Relaxed surfaces of NbBe2C2 (P-3m1)

Miller indices refer to the conventional cell with roughly a = 3.1 Å, c = 5.2 Å. A slab's termination, or an adsorbate's site, needn't be the most stable one. Unless it was free, the lattice is the bulk crystal's, which may come from another functional.

A (01-11) slab (12 Be, 12 C and 6 Nb atoms), relaxed in r2SCAN:
30
Lattice="3.0839 0 0 -1.542 5.8741 0 0 0 28.0746" pbc="T T F"
Be 1.542 3.42 7.616
C 0 4.269 7.92
Nb 0.001 0.011 8.228
C 1.542 1.654 8.193
Be 0 2.516 8.733
Be 0 4.535 9.781
C 1.542 5.444 10.289
Nb 1.542 1.273 10.505
C 0 2.918 10.605
Be 1.542 3.769 11.186
Be 1.543 5.759 12.155
C 1.542 0.75 12.702
Nb 0 2.416 12.833
C 1.542 4.093 13
Be 0 4.967 13.548
Be 1.542 1.105 14.526
C 0 1.978 15.075
Nb 1.542 3.656 15.242
C 0 5.322 15.372
Be -0.001 0.312 15.92
Be 0 2.303 16.889
C 1.541 3.153 17.469
Nb -0.001 4.799 17.57
C 0 0.628 17.786
Be 1.541 1.537 18.293
Be 1.542 3.555 19.342
Nb -0.001 0.187 19.846
C 0 4.418 19.882
C 1.542 1.803 20.155
Be 0 2.652 20.458

A (0001) slab (6 Be, 6 C and 3 Nb atoms), relaxed in r2SCAN:
15
Lattice="3.0839 0 0 -1.542 2.6707 0 0 0 29.1384" pbc="T T F"
Be 0 1.78 7.481
C 1.542 0.89 7.908
Nb 0 0 9.34
C 0 1.78 10.748
Be 1.542 0.89 11.283
Be 0 1.78 12.624
C 1.542 0.89 13.152
Nb 0 0 14.569
C 0 1.78 15.987
Be 1.542 0.89 16.514
Be 0 1.78 17.855
C 1.542 0.89 18.39
Nb 0 0 19.799
C 0 1.78 21.231
Be 1.542 0.89 21.658

A (01-12) slab (12 Be, 12 C and 6 Nb atoms), relaxed in r2SCAN:
30
Lattice="3.0839 0 0 0 7.4769 0 0 0 24.8997" pbc="T T F"
C 1.542 1.552 7.487
Be 0 2.51 7.648
Nb 0 0.064 7.922
Be 0 5.039 8.063
C 1.542 5.931 8.134
C 0 3.593 9.136
Be 1.542 4.572 9.466
Nb 1.542 2.007 9.702
Be 1.542 6.774 9.834
C 0 0.311 10.01
C 1.542 5.479 11.113
Be 0 6.469 11.394
Nb 0 3.856 11.516
Be 0 1.195 11.661
C 1.542 2.18 11.912
C 0 7.36 12.988
Be 1.542 0.868 13.239
Nb 1.542 5.684 13.384
Be 1.542 3.071 13.505
C 0 4.061 13.786
C 1.542 1.752 14.89
Be 0 2.766 15.066
Nb 0 0.056 15.198
Be 0 4.968 15.434
C 1.542 5.946 15.764
C 0 3.609 16.766
Be 1.542 4.501 16.836
Nb 1.542 1.999 16.978
Be 1.542 7.03 17.252
C 0 0.511 17.413

A (01-13) slab (16 Be, 16 C and 8 Nb atoms), relaxed in r2SCAN:
40
Lattice="3.0839 0 0 -1.542 9.5691 0 0 0 26.3972" pbc="T T F"
C 1.542 1.453 7.545
Be 0 2.462 7.533
Nb 0 0.081 8.243
C 0 3.797 8.772
C 0 8.111 8.767
Be 1.542 4.733 8.894
Be 1.542 7.216 8.854
Nb 1.542 2.35 9.6
C 0 0.727 10.243
C 1.542 6.009 10.203
Be 0 7.035 10.327
Be 0 9.266 10.272
Nb 0 4.484 10.989
Be 0 1.929 11.688
C 1.542 2.948 11.722
C 0 8.23 11.784
Be 1.542 9.257 11.852
Nb 1.542 6.679 12.415
Be 1.542 4.149 13.111
C 0 0.894 13.234
C 0 5.19 13.163
Be 1.542 1.935 13.286
Nb 0 8.975 13.982
Be 0 6.396 14.545
C 1.542 7.423 14.614
C 1.542 3.137 14.675
Be 0 4.156 14.709
Nb 0 1.6 15.408
Be 1.542 6.387 16.126
Be 1.542 8.619 16.07
C 1.542 0.075 16.194
C 0 5.357 16.155
Nb 1.542 3.734 16.798
Be 1.542 1.351 17.503
Be 0 8.437 17.543
C 0 2.287 17.626
C 1.542 7.542 17.63
Nb 0 6.003 18.154
Be 0 3.622 18.864
C 1.542 4.632 18.852
